Relaxed structures from a DFT study of PH3 adsorbed on a free monolayer of h-BN

They can include metastable forms and reference structures, such as a clean host or a free molecule. Learned potentials proposed many of the starting structures, and made any amorphous part.

A slab (B25H3N25P), relaxed in r2SCAN+rVV10 with the first atom held:
54
Lattice="12.5026 0 0 -6.2513 10.8276 0 0 0 17" pbc="T T F"
B 0 1.444 5.028
N 1.25 0.722 5.015
N 3.751 0.722 5.025
N 6.251 0.722 5.04
N 8.752 0.722 5.044
N 11.253 0.722 5.036
B 2.502 1.443 5.022
B 5.001 1.444 5.035
B 7.502 1.444 5.043
B 10.002 1.444 5.042
N 0 2.887 5.036
N 2.501 2.887 5.033
N 5.001 2.887 5.039
N 7.502 2.887 5.044
N 10.002 2.887 5.044
B -1.25 3.609 5.042
B 1.251 3.609 5.037
B 3.751 3.609 5.039
B 6.252 3.609 5.043
B 8.752 3.609 5.044
N -1.25 5.053 5.044
N 1.251 5.053 5.043
N 3.751 5.053 5.043
N 6.252 5.053 5.044
N 8.752 5.053 5.044
B -2.5 5.775 5.043
B 0 5.775 5.043
B 2.501 5.775 5.044
B 5.001 5.775 5.044
B 7.502 5.775 5.043
N -2.5 7.218 5.039
N 0 7.218 5.043
N 2.501 7.218 5.045
N 5.001 7.218 5.044
N 7.502 7.218 5.039
B -3.75 7.941 5.034
B -1.25 7.941 5.04
B 1.25 7.94 5.044
B 3.751 7.94 5.044
B 6.252 7.94 5.04
N -3.751 9.384 5.021
N -1.25 9.384 5.037
N 1.25 9.384 5.043
N 3.751 9.384 5.043
N 6.252 9.384 5.034
B -5 10.105 5.023
B -2.501 10.106 5.029
B 0 10.106 5.04
B 2.501 10.106 5.044
B 5.001 10.105 5.037
H -0.012 0.423 7.916
H 1.369 1.949 7.927
P 1.327 0.596 8.355
H 0.931 0.946 9.673

A slab (B25H3N25P), relaxed in r2SCAN+rVV10 with the first atom held:
54
Lattice="12.5026 0 0 -6.2513 10.8276 0 0 0 17" pbc="T T F"
B 0 1.444 5.028
N 1.25 0.722 5.028
N 3.751 0.722 5.02
N 6.251 0.722 5.008
N 8.751 0.722 5.014
N 11.252 0.722 5.027
B 2.501 1.444 5.023
B 5.001 1.445 5.009
B 7.501 1.444 5
B 10.002 1.444 5.017
N 0 2.888 5.026
N 2.5 2.888 5.021
N 5.001 2.888 4.997
N 7.501 2.888 4.988
N 10.002 2.888 5.011
B -1.25 3.61 5.021
B 1.25 3.609 5.025
B 3.751 3.609 5.013
B 6.249 3.609 4.998
B 8.752 3.609 4.999
N -1.251 5.053 5.021
N 1.25 5.053 5.025
N 3.751 5.053 5.018
N 6.251 5.053 5.007
N 8.752 5.053 5.008
B -2.5 5.775 5.018
B 0 5.775 5.024
B 2.501 5.775 5.024
B 5.001 5.775 5.017
B 7.501 5.775 5.012
N -2.501 7.219 5.023
N 0 7.219 5.025
N 2.5 7.219 5.026
N 5.001 7.219 5.024
N 7.501 7.218 5.021
B -3.751 7.941 5.024
B -1.25 7.941 5.024
B 1.25 7.94 5.025
B 3.751 7.94 5.026
B 6.251 7.94 5.025
N -3.751 9.384 5.026
N -1.25 9.384 5.023
N 1.25 9.384 5.022
N 3.751 9.384 5.027
N 6.251 9.384 5.028
B -5.001 10.106 5.028
B -2.501 10.107 5.024
B 0 10.106 5.019
B 2.5 10.106 5.021
B 5.001 10.106 5.027
H 8.14 1.93 7.946
H 8.16 3.989 7.924
P 7.257 2.972 8.332
H 7.731 2.983 9.671

A slab (B25H3N25P), relaxed in r2SCAN+rVV10 with the first atom held:
54
Lattice="12.5026 0 0 -6.2513 10.8276 0 0 0 17" pbc="T T F"
B 0 1.444 5.028
N 1.25 0.723 5.041
N 8.752 0.723 5.049
N 11.253 0.723 5.038
B 2.501 1.444 5.046
B 10.002 1.445 5.039
N 0 2.888 5.016
N 2.501 2.888 5.042
N 10.002 2.888 5.029
B -1.252 3.611 5.026
B 1.251 3.61 5.029
B 8.752 3.61 5.042
N -1.25 5.054 5.026
N 1.25 5.053 5.039
N 8.752 5.053 5.044
B -2.5 5.775 5.041
B -0.001 5.775 5.038
N -2.5 7.219 5.049
N 0 7.219 5.049
B -5.001 10.106 5.05
B 5.001 10.106 5.049
N 3.751 0.723 5.054
N 6.251 0.723 5.056
B 5.001 1.444 5.056
B 7.502 1.445 5.052
N 5.001 2.888 5.056
N 7.502 2.888 5.05
B 3.751 3.61 5.051
B 6.252 3.61 5.054
N 3.751 5.053 5.054
N 6.251 5.053 5.056
B 2.501 5.775 5.05
B 5.001 5.775 5.057
B 7.502 5.775 5.052
N 2.501 7.219 5.055
N 5.001 7.219 5.058
N 7.502 7.219 5.055
B -3.75 7.941 5.053
B -1.25 7.941 5.051
B 1.25 7.941 5.054
B 3.751 7.941 5.057
B 6.252 7.941 5.056
N -3.751 9.385 5.054
N -1.25 9.385 5.056
N 1.25 9.385 5.056
N 3.751 9.385 5.054
N 6.251 9.385 5.053
B -2.5 10.106 5.055
B 0 10.106 5.056
B 2.501 10.107 5.053
H -0.11 1.707 7.98
H 1.067 3.397 7.98
P -0.271 3.074 8.33
H 0.061 2.842 9.692

A slab (B25H3N25P), relaxed in r2SCAN+rVV10 with the first atom held:
54
Lattice="12.5026 0 0 -6.2513 10.8276 0 0 0 17" pbc="T T F"
B 0 1.444 5.028
N 1.25 0.723 5.039
N 11.252 0.723 5.04
B 2.501 1.444 5.045
B 10.002 1.445 5.045
N 0 2.888 5.017
N 2.5 2.888 5.043
N 10.002 2.888 5.043
B -1.251 3.611 5.031
B 1.25 3.611 5.03
N -1.251 5.054 5.034
N 1.25 5.053 5.037
B -2.5 5.775 5.049
B 0 5.775 5.044
N 3.751 0.723 5.056
N 6.251 0.723 5.063
N 8.752 0.723 5.057
B 5.001 1.444 5.06
B 7.501 1.445 5.06
N 5.001 2.888 5.06
N 7.502 2.888 5.06
B 3.751 3.61 5.053
B 6.251 3.61 5.061
B 8.752 3.61 5.054
N 3.751 5.054 5.056
N 6.251 5.054 5.062
N 8.752 5.054 5.055
B 2.5 5.775 5.051
B 5.001 5.775 5.06
B 7.502 5.775 5.06
N -2.501 7.219 5.056
N 0 7.219 5.054
N 2.5 7.219 5.058
N 5.001 7.219 5.06
N 7.501 7.219 5.06
B -3.751 7.941 5.059
B -1.25 7.941 5.058
B 1.25 7.941 5.058
B 3.75 7.941 5.059
B 6.251 7.941 5.059
N -3.751 9.385 5.057
N -1.25 9.385 5.061
N 1.25 9.385 5.062
N 3.751 9.385 5.058
N 6.251 9.385 5.053
B -5.001 10.106 5.05
B -2.501 10.106 5.058
B 0 10.106 5.062
B 2.5 10.106 5.059
B 5.001 10.106 5.051
H -0.916 1.993 7.923
H 1.114 2.338 7.936
P -0.051 3.029 8.362
H 0.029 2.508 9.681
